Relaxed point defects in Zr2N2Se (P-3m1)

Each is one defect in a periodic cell, named by the atoms that it adds and removes. Nearby atoms may have rearranged, and its site needn't be the most stable one. Unless it was free, the lattice is the bulk crystal's, which may come from another functional.

N in place of one Zr atom (N25Se12Zr23, charge -1), loosely relaxed in r2SCAN:
60
Lattice="7.2987 0 -6.6553 -3.6493 6.3208 -6.6553 3.6493 6.3208 6.6553" pbc="T T T"
N 3.66 8.58 -9.322
N 1.847 5.225 -9.117
N 5.479 5.208 -9.107
Zr 1.77 7.341 -8.793
Zr 5.544 7.315 -8.793
Zr 3.668 4.176 -8.675
Se 5.429 3.162 -6.687
Se 0.026 6.313 -6.731
Se 3.653 6.373 -6.748
Se 5.46 9.445 -6.712
Se 7.294 6.279 -6.622
Zr 3.643 8.426 -4.658
Zr 3.646 2.102 -4.63
Zr -1.809 5.239 -4.645
Zr 5.429 5.244 -4.636
Zr 1.801 5.276 -4.637
Zr -0.007 8.411 -4.649
Zr 7.31 8.404 -4.64
Zr 5.485 11.594 -4.636
N 5.259 0.939 -4.173
N 0.018 4.184 -4.21
N 3.638 4.272 -4.217
N -1.567 7.208 -4.168
N 5.449 7.339 -4.234
N 1.835 7.375 -4.229
N 3.654 10.519 -4.226
N 7.305 10.48 -4.215
N 7.281 4.036 -4.048
N 7.495 2.73 -3.94
N -0.006 2.094 -2.465
N 3.61 2.155 -2.461
N 9.053 5.249 -2.489
N 1.796 5.289 -2.468
N 5.477 5.27 -2.47
N 3.651 8.423 -2.482
N 7.292 8.379 -2.483
N 1.843 11.574 -2.467
N 0.039 8.463 -2.448
Zr 5.463 7.375 -2.052
Zr 1.808 1.051 -1.995
Zr -0.005 4.179 -2
Zr 3.608 4.22 -2.003
Zr 1.83 7.382 -2.044
Zr 9.135 7.372 -2.009
Zr 3.665 10.526 -2.042
Zr -0.003 10.56 -2.01
Zr 7.275 4.345 -1.827
Se 1.853 3.178 -0.026
Se 5.472 3.153 -0.03
Se 3.654 6.327 -0.018
Se 7.267 6.365 -0.009
Se 1.824 9.453 -0.015
Se 5.46 9.476 -0.021
Zr 1.869 5.251 1.989
Zr 5.489 5.272 2.043
Zr 3.66 8.42 2.019
N 1.845 7.341 2.442
N 3.64 4.26 2.451
N 5.46 7.36 2.458
Se 3.636 6.279 6.602

N in place of one Zr atom (N25Se12Zr23, charge -3), loosely relaxed in r2SCAN:
60
Lattice="7.2987 0 -6.6553 -3.6493 6.3208 -6.6553 3.6493 6.3208 6.6553" pbc="T T T"
N 3.686 8.55 -9.282
N 1.841 5.228 -9.135
N 5.473 5.198 -9.106
Zr 1.811 7.366 -8.862
Zr 5.513 7.336 -8.795
Zr 3.66 4.175 -8.683
Se 3.642 6.376 -6.759
Se 5.419 3.155 -6.712
Se 0.035 6.307 -6.733
Se 5.482 9.45 -6.677
Se 7.284 6.28 -6.641
Zr 3.646 2.09 -4.658
Zr 3.645 8.42 -4.662
Zr 5.484 11.577 -4.658
Zr -1.807 5.224 -4.646
Zr 5.451 5.195 -4.605
Zr 1.784 5.276 -4.637
Zr -0.034 8.418 -4.635
Zr 7.284 8.387 -4.627
N 5.264 0.929 -4.233
N 7.179 4.122 -4.167
N 0.012 4.159 -4.21
N 3.589 4.241 -4.227
N -1.545 7.164 -4.177
N 5.438 7.337 -4.223
N 1.828 7.378 -4.233
N 3.65 10.511 -4.23
N 7.301 10.473 -4.209
N 7.966 3.078 -3.667
N -0.003 2.082 -2.465
N 3.634 2.131 -2.48
N 1.769 5.3 -2.472
N 3.639 8.424 -2.481
N 7.257 8.38 -2.475
N 1.856 11.588 -2.468
N 5.381 5.254 -2.428
N 9.148 5.319 -2.429
N 0.034 8.459 -2.446
Zr 5.438 7.348 -2.051
Zr 3.661 10.532 -2.051
Zr 1.82 1.054 -2.007
Zr -0.017 4.171 -2.004
Zr 3.578 4.209 -2.019
Zr 7.279 4.277 -1.958
Zr 1.814 7.386 -2.046
Zr 9.116 7.379 -2.003
Zr -0.008 10.567 -2.009
Se 1.847 3.163 -0.045
Se 5.48 3.162 -0.027
Se 3.61 6.314 -0.002
Se 7.252 6.32 -0.032
Se 1.83 9.445 -0.01
Se 5.436 9.469 -0.027
Se 0.019 12.613 -0.036
Zr 5.479 5.267 2.029
Zr 3.635 8.39 2.024
Zr 1.806 5.192 2.072
N 5.454 7.362 2.446
N 3.665 4.256 2.459
N 1.817 7.34 2.451

N in place of one Zr atom (N25Se12Zr23, charge -2, atomic moments summing to 0.7 μB), loosely relaxed in r2SCAN:
60
Lattice="7.2987 0 -6.6553 -3.6493 6.3208 -6.6553 3.6493 6.3208 6.6553" pbc="T T T"
N 3.717 8.579 -9.329
N 1.843 5.235 -9.13
N 5.476 5.189 -9.104
Zr 5.542 7.316 -8.782
Zr 1.801 7.37 -8.846
Zr 3.663 4.174 -8.68
Se 3.646 6.378 -6.76
Se 5.424 3.15 -6.7
Se 0.035 6.312 -6.733
Se 5.459 9.45 -6.694
Se 7.287 6.281 -6.64
Zr 3.647 8.42 -4.658
Zr 3.647 2.092 -4.648
Zr -1.808 5.218 -4.645
Zr 5.418 5.211 -4.627
Zr 1.784 5.281 -4.637
Zr -0.036 8.413 -4.631
Zr 7.293 8.394 -4.631
Zr 5.485 11.585 -4.648
N 5.277 0.944 -4.217
N 0.016 4.162 -4.21
N 3.603 4.252 -4.221
N -1.546 7.16 -4.165
N 5.446 7.34 -4.227
N 1.828 7.382 -4.232
N 3.653 10.514 -4.229
N 7.297 10.473 -4.212
N 7.178 4.102 -4.138
N 7.906 3.014 -3.752
N -0.012 2.079 -2.465
N 3.624 2.138 -2.476
N 1.78 5.297 -2.473
N 3.643 8.425 -2.481
N 7.278 8.376 -2.476
N 1.851 11.583 -2.464
N 5.42 5.277 -2.446
N 9.077 5.269 -2.449
N 0.034 8.466 -2.441
Zr 1.812 1.05 -2.002
Zr -0.011 4.168 -2.004
Zr 3.586 4.213 -2.013
Zr 1.82 7.389 -2.045
Zr 5.448 7.371 -2.047
Zr 9.122 7.365 -2.002
Zr 3.663 10.533 -2.048
Zr -0.007 10.566 -2.005
Zr 7.247 4.316 -1.896
Se 1.846 3.161 -0.046
Se 5.476 3.152 -0.039
Se 3.625 6.313 -0.009
Se 7.257 6.332 -0.023
Se 1.828 9.442 -0.009
Se 5.442 9.47 -0.025
Zr 1.816 5.194 2.045
Zr 5.485 5.27 2.039
Zr 3.638 8.393 2.025
N 3.659 4.261 2.461
N 1.822 7.322 2.451
N 5.455 7.362 2.451
Se 3.65 6.292 6.61

Se in place of one N atom (N23Se13Zr24, charge +1), relaxed in r2SCAN:
60
Lattice="7.2987 0 -6.6553 -3.6493 6.3208 -6.6553 3.6493 6.3208 6.6553" pbc="T T T"
N 1.762 5.19 -9.115
N 5.538 5.19 -9.107
Se 3.648 8.429 -8.956
Zr 3.644 4.223 -8.682
Zr 1.513 7.196 -8.612
Zr 5.778 7.191 -8.607
Se 1.826 3.164 -6.657
Se 5.472 3.177 -6.659
Se -0.073 6.272 -6.654
Se 3.665 6.273 -6.637
Se 5.51 9.522 -6.638
Zr 7.302 2.109 -4.854
Zr 3.651 8.428 -4.677
Zr 3.636 2.099 -4.626
Zr 1.864 5.245 -4.638
Zr -1.808 5.259 -4.628
Zr 5.481 5.284 -4.632
Zr 0.012 8.417 -4.631
Zr 7.302 8.473 -4.638
Zr 5.459 11.584 -4.632
N 5.438 1.034 -4.187
N 0.036 4.206 -4.217
N 3.691 4.185 -4.183
N 7.301 4.248 -4.192
N -1.792 7.349 -4.19
N 1.843 7.342 -4.23
N 5.491 7.407 -4.23
N 3.613 10.53 -4.23
N 7.303 10.582 -4.182
N 0 2.107 -2.478
N 3.551 2.094 -2.454
N 1.864 5.247 -2.466
N 5.441 5.361 -2.459
N 9.156 5.359 -2.453
N 0.094 8.413 -2.459
N 3.649 8.427 -2.487
N 7.298 8.471 -2.466
N 1.788 11.566 -2.464
Zr 1.759 1.023 -2.044
Zr 0.056 4.171 -2.043
Zr 3.66 4.211 -2.028
Zr 1.887 7.347 -2.041
Zr 5.464 7.443 -2.041
Zr 9.129 7.443 -2.043
Zr -0.009 10.524 -2.027
Zr 3.592 10.491 -2.041
Zr 7.299 4.57 -1.948
Se 1.842 3.154 -0.002
Se 5.426 3.171 0.017
Se 0.082 6.286 0.004
Se 3.653 6.316 0
Se 10.933 6.311 -0.004
Se 7.293 6.411 0.006
Se 1.821 9.478 -0.001
Zr 5.437 5.247 2.017
Zr 1.825 5.284 2.03
Zr 3.651 8.429 1.984
N 5.45 7.344 2.438
N 1.813 7.407 2.439
N 3.606 4.192 2.474

Se in place of one Zr atom (N24Se13Zr23, charge -2), loosely relaxed in r2SCAN:
60
Lattice="7.2987 0 -6.6553 -3.6493 6.3208 -6.6553 3.6493 6.3208 6.6553" pbc="T T T"
N 3.575 8.471 -9.155
N 1.825 5.204 -9.12
N 5.448 5.227 -9.122
Zr 5.504 7.357 -8.798
Zr 3.65 4.168 -8.706
Zr 1.791 7.297 -8.635
Se 5.403 3.182 -6.778
Se 0.025 6.298 -6.705
Se 3.645 6.326 -6.704
Se 5.453 9.446 -6.708
Zr 3.645 8.404 -4.654
Zr 5.5 11.499 -4.669
Zr 3.682 2.132 -4.602
Zr 5.475 5.22 -4.609
Zr -1.819 5.275 -4.641
Zr 1.798 5.283 -4.627
Zr -0.009 8.435 -4.637
Zr 7.298 8.378 -4.64
Se 6.587 2.392 -4.336
N 5.409 0.875 -4.189
N 0.002 4.203 -4.209
N 3.575 4.232 -4.205
N 7.377 4.502 -4.155
N -1.624 7.255 -4.186
N 5.453 7.338 -4.227
N 1.827 7.38 -4.22
N 3.655 10.496 -4.225
N 7.296 10.464 -4.226
N 0.025 2.108 -2.467
N 3.678 2.097 -2.453
N 1.798 5.295 -2.462
N 3.649 8.41 -2.476
N 7.282 8.371 -2.48
N 0.025 8.472 -2.455
N 1.878 11.602 -2.473
N 5.432 5.253 -2.443
N 9.195 5.304 -2.439
Zr 1.831 1.062 -2.001
Zr -0.002 4.207 -2.012
Zr 3.605 4.201 -2.01
Zr 7.321 4.303 -2.037
Zr 1.808 7.386 -2.035
Zr 5.459 7.351 -2.046
Zr 9.155 7.381 -2.014
Zr 3.656 10.506 -2.042
Zr 0.038 10.568 -2.01
Se 1.858 3.184 -0.053
Se -0.013 6.332 -0.05
Se 5.485 3.162 -0.012
Se 3.67 6.34 -0.013
Se 7.302 6.316 -0.022
Se 1.849 9.464 -0.019
Se 5.474 9.458 -0.014
Se 0.027 12.595 -0.043
Zr 1.885 5.307 2.021
Zr 5.497 5.272 2.027
Zr 3.678 8.436 2.024
N 1.853 7.407 2.446
N 3.697 4.24 2.456
N 5.499 7.388 2.457

Zr in place of one N atom (N23Se12Zr25, charge +1), loosely relaxed in r2SCAN:
60
Lattice="7.2987 0 -6.6553 -3.6493 6.3208 -6.6553 3.6493 6.3208 6.6553" pbc="T T T"
N 5.493 5.092 -9.133
N 1.715 5.156 -9.122
Zr 3.67 8.421 -8.943
Zr 3.603 4.215 -8.71
Zr 1.34 7.135 -8.503
Zr 5.937 7.066 -8.517
Se 3.634 6.398 -6.879
Se 5.407 9.425 -6.874
Se 1.813 3.187 -6.655
Se 5.399 3.226 -6.68
Se 7.27 12.546 -6.684
Se -0.205 6.293 -6.505
Zr 7.301 2.106 -5.134
Zr 1.82 5.263 -4.666
Zr 3.651 8.424 -4.699
Zr 7.3 8.414 -4.668
Zr 3.682 2.151 -4.573
Zr 5.544 5.234 -4.568
Zr -1.883 5.275 -4.579
Zr -0.049 8.391 -4.575
Zr 5.465 11.649 -4.568
N 1.844 7.355 -4.283
N 5.463 7.393 -4.281
N 3.628 10.515 -4.276
N 0.011 4.218 -4.233
N 3.701 4.258 -4.238
N 7.228 10.545 -4.244
N 5.707 1.207 -3.931
N 7.324 3.934 -3.93
N -2.061 7.492 -3.943
N -0.001 2.119 -2.487
N 3.49 2.161 -2.474
N 1.866 5.241 -2.493
N 5.431 5.409 -2.467
N 9.256 5.396 -2.472
N 0.164 8.4 -2.471
N 3.647 8.42 -2.517
N 7.285 8.46 -2.496
N 1.797 11.567 -2.488
Zr 1.749 1.019 -2.076
Zr 0.064 4.182 -2.077
Zr 3.678 4.242 -2.051
Zr 1.902 7.326 -2.07
Zr 5.466 7.467 -2.063
Zr 9.131 7.452 -2.079
Zr 0.002 10.489 -2.055
Zr 3.566 10.477 -2.065
Zr 7.336 4.759 -1.849
Se 5.56 3.127 -0.224
Se 1.921 3.184 -0.023
Se 3.678 6.309 0.002
Se 1.798 9.462 0.002
Se 0.118 6.162 0.162
Se 7.37 6.501 0.166
Zr 5.479 5.275 1.993
Zr 3.65 8.433 1.976
Zr 1.847 5.219 2.08
N 3.666 4.154 2.419
N 1.826 7.392 2.423
N 5.462 7.359 2.428

Zr in place of one N atom (N23Se12Zr25, charge +3, atomic moments summing to 1.5 μB), relaxed in r2SCAN:
60
Lattice="7.2987 0 -6.6553 -3.6493 6.3208 -6.6553 3.6493 6.3208 6.6553" pbc="T T T"
N 5.527 5.106 -9.122
N 1.687 5.174 -9.114
Zr 3.654 8.43 -9.072
Zr 3.604 4.224 -8.696
Zr 1.329 7.132 -8.486
Zr 5.927 7.06 -8.48
Se 3.626 6.423 -6.915
Se 5.392 9.411 -6.912
Se 1.823 3.199 -6.656
Se 5.39 3.242 -6.687
Se 7.265 12.532 -6.688
Se -0.206 6.287 -6.511
Zr 7.292 2.105 -5.192
Zr 1.818 5.262 -4.656
Zr 3.651 8.424 -4.698
Zr 7.309 8.42 -4.657
Zr 3.68 2.161 -4.574
Zr 5.551 5.238 -4.554
Zr -1.883 5.264 -4.578
Zr -0.061 8.376 -4.555
Zr 5.461 11.66 -4.56
N 1.843 7.36 -4.285
N 5.471 7.397 -4.287
N 3.631 10.518 -4.287
N 0.011 4.208 -4.232
N 3.711 4.27 -4.221
N 7.22 10.555 -4.227
N 5.715 1.219 -3.925
N 7.318 3.923 -3.922
N -2.091 7.499 -3.921
N 0.004 2.108 -2.496
N 3.488 2.142 -2.47
N 1.853 5.251 -2.49
N 9.232 5.397 -2.463
N 3.648 8.425 -2.52
N 7.295 8.458 -2.493
N 1.799 11.566 -2.489
N 5.463 5.434 -2.45
N 0.15 8.353 -2.448
Zr 1.733 1.018 -2.077
Zr 0.072 4.146 -2.075
Zr 1.929 7.326 -2.054
Zr 5.459 7.49 -2.053
Zr 9.145 7.471 -2.075
Zr 3.556 10.463 -2.055
Zr 3.682 4.246 -2.038
Zr 0.008 10.483 -2.038
Zr 7.342 4.764 -1.822
Se 5.574 3.12 -0.257
Se 1.937 3.185 -0.024
Se 3.681 6.298 0.003
Se 1.792 9.462 0.001
Se 0.128 6.162 0.143
Se 7.371 6.515 0.147
Zr 5.475 5.273 1.998
Zr 3.653 8.426 1.955
Zr 1.858 5.216 2.083
N 3.668 4.133 2.438
N 1.826 7.383 2.423
N 5.47 7.358 2.424

Zr in place of one N atom (N23Se12Zr25, charge +5, atomic moments summing to 1.5 μB), loosely relaxed in r2SCAN:
60
Lattice="7.2987 0 -6.6553 -3.6493 6.3208 -6.6553 3.6493 6.3208 6.6553" pbc="T T T"
N 5.148 7.493 -10.511
Zr 3.677 8.493 -9.277
N 5.541 5.125 -9.105
N 1.678 5.213 -9.104
Zr 3.591 4.231 -8.692
Zr 1.341 7.166 -8.466
Zr 5.944 7.026 -8.352
Se 5.368 9.384 -6.97
Se 3.626 6.433 -6.925
Se 1.827 3.208 -6.655
Se 5.37 3.278 -6.701
Se 7.266 12.49 -6.682
Se -0.211 6.293 -6.514
Zr 7.222 2.076 -5.379
Zr 1.818 5.262 -4.66
Zr 3.65 8.427 -4.688
Zr 3.659 2.177 -4.571
Zr -1.883 5.257 -4.562
Zr 7.315 8.432 -4.65
Zr 5.543 5.257 -4.538
Zr -0.062 8.35 -4.522
Zr 5.449 11.671 -4.538
N 1.84 7.364 -4.28
N 5.481 7.409 -4.29
N 3.64 10.522 -4.289
N 0.011 4.207 -4.236
N 3.719 4.281 -4.217
N 7.209 10.573 -4.223
N 5.72 1.255 -3.944
N 7.298 3.9 -3.918
N 0.005 2.096 -2.499
N 3.489 2.142 -2.467
N 1.86 5.246 -2.484
N 9.235 5.383 -2.452
N 3.653 8.432 -2.515
N 7.306 8.477 -2.49
N 1.792 11.556 -2.493
N 5.485 5.444 -2.443
N 0.123 8.293 -2.422
Zr 1.738 1.01 -2.091
Zr 0.087 4.133 -2.097
Zr 9.143 7.469 -2.093
Zr 3.687 4.261 -2.031
Zr 1.947 7.321 -2.044
Zr 5.465 7.504 -2.046
Zr 0.027 10.458 -2.032
Zr 3.558 10.469 -2.042
Zr 7.352 4.8 -1.755
Se 5.609 3.114 -0.29
Se 1.943 3.166 0.001
Se 3.682 6.277 0.01
Se 1.786 9.457 0.004
Se 0.16 6.143 0.15
Se 7.375 6.542 0.152
Zr 3.652 8.418 1.945
Zr 5.475 5.265 2
Zr 1.874 5.206 2.1
N 3.667 4.095 2.449
N 1.819 7.367 2.42
N 5.471 7.353 2.419

Zr in place of one N atom (N23Se12Zr25, charge +7), loosely relaxed in r2SCAN:
60
Lattice="7.2987 0 -6.6553 -3.6493 6.3208 -6.6553 3.6493 6.3208 6.6553" pbc="T T T"
N 5.137 7.494 -10.561
Zr 3.639 8.44 -9.505
N 5.524 5.139 -9.101
N 1.641 5.257 -9.074
Zr 3.568 4.24 -8.678
Zr 5.925 7.024 -8.319
Zr 1.298 7.15 -8.316
Se 5.341 9.369 -6.972
Se 3.612 6.47 -6.95
Se 1.838 3.217 -6.65
Se 5.366 3.289 -6.681
Se 7.238 12.465 -6.686
Se -0.259 6.26 -6.516
Zr 7.319 2.099 -5.592
Zr 3.647 8.422 -4.668
Zr -1.907 5.238 -4.554
Zr 1.832 5.256 -4.648
Zr 7.309 8.434 -4.641
Zr 3.672 2.187 -4.548
Zr 5.578 5.263 -4.516
Zr -0.06 8.342 -4.507
Zr 5.429 11.681 -4.508
N 1.829 7.357 -4.279
N 5.479 7.399 -4.283
N 3.633 10.522 -4.283
N 0.004 4.226 -4.243
N 3.759 4.287 -4.207
N 7.175 10.582 -4.209
N 5.74 1.272 -3.912
N 7.354 3.875 -3.915
N 0.004 2.112 -2.502
N 1.883 5.232 -2.488
N 3.645 8.423 -2.506
N 7.304 8.489 -2.483
N 1.772 11.557 -2.491
N 3.515 2.12 -2.445
N 5.557 5.434 -2.424
N 9.207 5.375 -2.443
N 0.092 8.273 -2.419
Zr 1.726 1.01 -2.118
Zr 0.086 4.151 -2.117
Zr 9.142 7.483 -2.111
Zr 3.72 4.271 -2.027
Zr 1.938 7.31 -2.034
Zr 5.465 7.51 -2.034
Zr 0.017 10.447 -2.025
Zr 3.536 10.456 -2.035
Zr 7.372 4.79 -1.662
Se 5.631 3.107 -0.312
Se 2.014 3.197 -0.027
Se 3.693 6.278 0.01
Se 1.765 9.455 0.008
Se 0.17 6.139 0.138
Se 7.369 6.562 0.143
Zr 3.654 8.425 1.93
Zr 5.465 5.263 2.012
Zr 1.885 5.212 2.105
N 1.819 7.368 2.418
N 5.481 7.364 2.414
N 3.668 4.082 2.452

Zr in place of one N atom (N23Se12Zr25, charge -1), loosely relaxed in r2SCAN:
60
Lattice="7.2987 0 -6.6553 -3.6493 6.3208 -6.6553 3.6493 6.3208 6.6553" pbc="T T T"
N 1.696 5.141 -9.126
N 5.482 5.069 -9.12
Zr 3.669 8.441 -8.914
Zr 3.599 4.245 -8.717
Zr 1.354 7.133 -8.524
Zr 5.958 7.072 -8.55
Se 3.641 6.401 -6.874
Se 5.424 9.439 -6.826
Se 1.811 3.18 -6.651
Se 5.404 3.225 -6.675
Se 7.275 12.556 -6.677
Se -0.2 6.29 -6.508
Zr 7.3 2.107 -5.125
Zr 3.651 8.426 -4.678
Zr 7.283 8.42 -4.654
Zr 3.675 2.147 -4.573
Zr 5.547 5.242 -4.56
Zr -1.865 5.286 -4.562
Zr 1.801 5.255 -4.646
Zr -0.053 8.368 -4.565
Zr 5.459 11.646 -4.569
N 3.688 4.252 -4.255
N 1.859 7.346 -4.291
N 5.453 7.373 -4.289
N 3.621 10.524 -4.278
N 7.236 10.558 -4.254
N -0.012 4.182 -4.249
N 5.731 1.213 -3.911
N 7.342 3.949 -3.931
N -2.062 7.524 -3.92
N -0.006 2.11 -2.486
N 3.473 2.145 -2.476
N 1.907 5.218 -2.482
N 5.384 5.4 -2.457
N 9.294 5.392 -2.477
N 0.169 8.437 -2.462
N 3.649 8.409 -2.514
N 7.289 8.522 -2.485
N 1.775 11.553 -2.495
Zr 1.755 1.017 -2.085
Zr 0.062 4.206 -2.09
Zr 3.692 4.218 -2.062
Zr 1.883 7.295 -2.089
Zr 5.499 7.449 -2.08
Zr 9.09 7.456 -2.101
Zr 0.005 10.488 -2.055
Zr 3.562 10.476 -2.073
Zr 7.349 4.782 -1.899
Se 5.561 3.133 -0.21
Se 1.923 3.177 -0.022
Se 3.674 6.31 0.012
Se 1.802 9.457 -0.003
Se 0.115 6.163 0.154
Se 7.369 6.497 0.161
Zr 5.47 5.267 1.998
Zr 3.652 8.424 1.994
Zr 1.846 5.23 2.082
N 3.662 4.145 2.404
N 1.811 7.417 2.408
N 5.475 7.351 2.422

Zr in place of one N atom (N23Se12Zr25, charge -3), loosely relaxed in r2SCAN:
60
Lattice="7.2987 0 -6.6553 -3.6493 6.3208 -6.6553 3.6493 6.3208 6.6553" pbc="T T T"
N 5.139 7.507 -10.56
N 1.719 5.136 -9.132
N 5.476 5.058 -9.095
Zr 3.668 8.44 -8.942
Zr 3.606 4.228 -8.727
Zr 1.346 7.13 -8.552
Zr 5.983 7.054 -8.564
Se 3.629 6.412 -6.89
Se 5.416 9.431 -6.848
Se 1.814 3.194 -6.662
Se 5.389 3.229 -6.681
Se -0.195 6.303 -6.503
Zr 7.298 2.104 -5.128
Zr 3.651 8.439 -4.688
Zr 3.674 2.169 -4.583
Zr 1.766 5.291 -4.622
Zr 7.299 8.362 -4.63
Zr 5.476 11.631 -4.583
Zr -1.829 5.321 -4.536
Zr 5.615 5.253 -4.532
Zr -0.081 8.314 -4.536
N 3.686 4.265 -4.26
N 1.873 7.409 -4.297
N 5.44 7.417 -4.298
N 3.623 10.535 -4.282
N 7.248 10.543 -4.26
N 0.026 4.157 -4.25
N 5.655 1.164 -3.965
N 7.286 3.848 -3.909
N 0.009 2.104 -2.472
N 3.481 2.167 -2.476
N 1.901 5.228 -2.473
N 3.649 8.426 -2.511
N 7.291 8.516 -2.482
N 1.796 11.563 -2.497
N 5.367 5.398 -2.432
N 9.308 5.379 -2.432
N 0.163 8.461 -2.412
Zr 1.774 1.02 -2.088
Zr 0.072 4.213 -2.107
Zr 3.68 4.237 -2.077
Zr 1.866 7.314 -2.099
Zr 5.504 7.45 -2.102
Zr 9.092 7.436 -2.115
Zr 0.02 10.501 -2.063
Zr 3.575 10.488 -2.079
Zr 7.344 4.823 -1.911
Se 5.565 3.144 -0.23
Se 1.923 3.178 -0.009
Se 3.671 6.311 0.004
Se 1.818 9.455 -0.002
Se -0.007 12.535 -0.028
Se 0.113 6.152 0.158
Se 7.363 6.501 0.157
Zr 5.452 5.255 2.002
Zr 3.67 8.422 1.997
Zr 1.774 5.238 2.111
N 3.656 4.144 2.424
N 5.483 7.344 2.42
N 1.885 7.405 2.399

Zr in place of one N atom (N23Se12Zr25, charge +2, atomic moments summing to 0.8 μB), relaxed in r2SCAN:
60
Lattice="7.2987 0 -6.6553 -3.6493 6.3208 -6.6553 3.6493 6.3208 6.6553" pbc="T T T"
N 5.495 5.085 -9.134
N 1.69 5.161 -9.121
Zr 3.673 8.415 -9.005
Zr 3.598 4.214 -8.706
Zr 1.35 7.12 -8.493
Zr 5.945 7.052 -8.512
Se 3.635 6.408 -6.899
Se 5.402 9.413 -6.894
Se 1.817 3.194 -6.657
Se 5.394 3.232 -6.682
Se 7.267 12.541 -6.689
Se -0.206 6.292 -6.516
Zr 7.299 2.102 -5.159
Zr 1.825 5.261 -4.661
Zr 3.642 8.421 -4.697
Zr 7.299 8.411 -4.663
Zr 3.687 2.155 -4.57
Zr 5.556 5.237 -4.556
Zr -1.887 5.264 -4.581
Zr -0.061 8.39 -4.562
Zr 5.459 11.648 -4.569
N 1.831 7.354 -4.285
N 5.456 7.395 -4.28
N 3.622 10.515 -4.285
N 0.013 4.224 -4.235
N 3.716 4.26 -4.226
N 7.217 10.543 -4.238
N 5.714 1.207 -3.929
N 7.329 3.926 -3.924
N -2.076 7.494 -3.93
N 0.007 2.126 -2.492
N 3.496 2.141 -2.469
N 1.876 5.237 -2.491
N 5.462 5.421 -2.452
N 9.233 5.411 -2.465
N 0.155 8.4 -2.461
N 3.634 8.417 -2.519
N 7.285 8.446 -2.495
N 1.801 11.573 -2.49
Zr 1.743 1.029 -2.075
Zr 0.07 4.182 -2.075
Zr 1.898 7.32 -2.063
Zr 5.451 7.478 -2.057
Zr 9.148 7.481 -2.078
Zr 3.552 10.462 -2.06
Zr 3.69 4.241 -2.043
Zr 0.005 10.497 -2.046
Zr 7.357 4.748 -1.827
Se 5.565 3.121 -0.237
Se 1.929 3.187 -0.023
Se 3.678 6.307 0.001
Se 1.792 9.463 0.003
Se 0.121 6.162 0.165
Se 7.368 6.508 0.15
Zr 5.472 5.279 1.996
Zr 3.655 8.439 1.964
Zr 1.848 5.225 2.08
N 3.663 4.154 2.429
N 1.833 7.399 2.423
N 5.47 7.365 2.427

Zr in place of one N atom (N23Se12Zr25, charge +4, atomic moments summing to 2.2 μB), loosely relaxed in r2SCAN:
60
Lattice="7.2987 0 -6.6553 -3.6493 6.3208 -6.6553 3.6493 6.3208 6.6553" pbc="T T T"
N 5.523 5.106 -9.121
N 1.68 5.187 -9.104
Zr 3.647 8.43 -9.107
Zr 3.596 4.215 -8.692
Zr 1.323 7.137 -8.455
Zr 5.927 7.052 -8.459
Se 3.625 6.428 -6.927
Se 5.385 9.404 -6.931
Se 1.825 3.201 -6.657
Se 5.396 3.244 -6.678
Se 7.261 12.533 -6.68
Se -0.216 6.285 -6.516
Zr 7.304 2.105 -5.238
Zr 1.819 5.261 -4.659
Zr 3.651 8.424 -4.694
Zr 7.308 8.419 -4.658
Zr 3.676 2.167 -4.57
Zr -1.89 5.255 -4.577
Zr 5.552 5.242 -4.549
Zr -0.056 8.373 -4.547
Zr 5.456 11.663 -4.549
N 1.841 7.36 -4.286
N 5.473 7.396 -4.288
N 3.633 10.518 -4.288
N 0.01 4.214 -4.236
N 3.718 4.273 -4.221
N 7.21 10.559 -4.224
N 5.716 1.227 -3.915
N 7.328 3.917 -3.917
N -2.099 7.497 -3.916
N 0.002 2.109 -2.502
N 3.488 2.141 -2.464
N 1.856 5.249 -2.492
N 9.234 5.391 -2.46
N 3.648 8.424 -2.52
N 7.298 8.459 -2.492
N 1.799 11.569 -2.492
N 5.477 5.431 -2.446
N 0.141 8.342 -2.445
Zr 1.729 1.02 -2.086
Zr 0.073 4.146 -2.085
Zr 1.931 7.325 -2.051
Zr 9.146 7.471 -2.083
Zr 3.555 10.46 -2.052
Zr 3.68 4.256 -2.036
Zr 5.458 7.491 -2.049
Zr 0.021 10.483 -2.037
Zr 7.348 4.766 -1.798
Se 5.581 3.121 -0.269
Se 1.941 3.185 -0.019
Se 3.684 6.293 0.002
Se 1.785 9.464 0.002
Se 0.133 6.158 0.14
Se 7.372 6.52 0.143
Zr 3.652 8.427 1.948
Zr 5.475 5.273 1.997
Zr 1.866 5.218 2.085
N 3.67 4.124 2.439
N 1.822 7.379 2.42
N 5.471 7.362 2.42
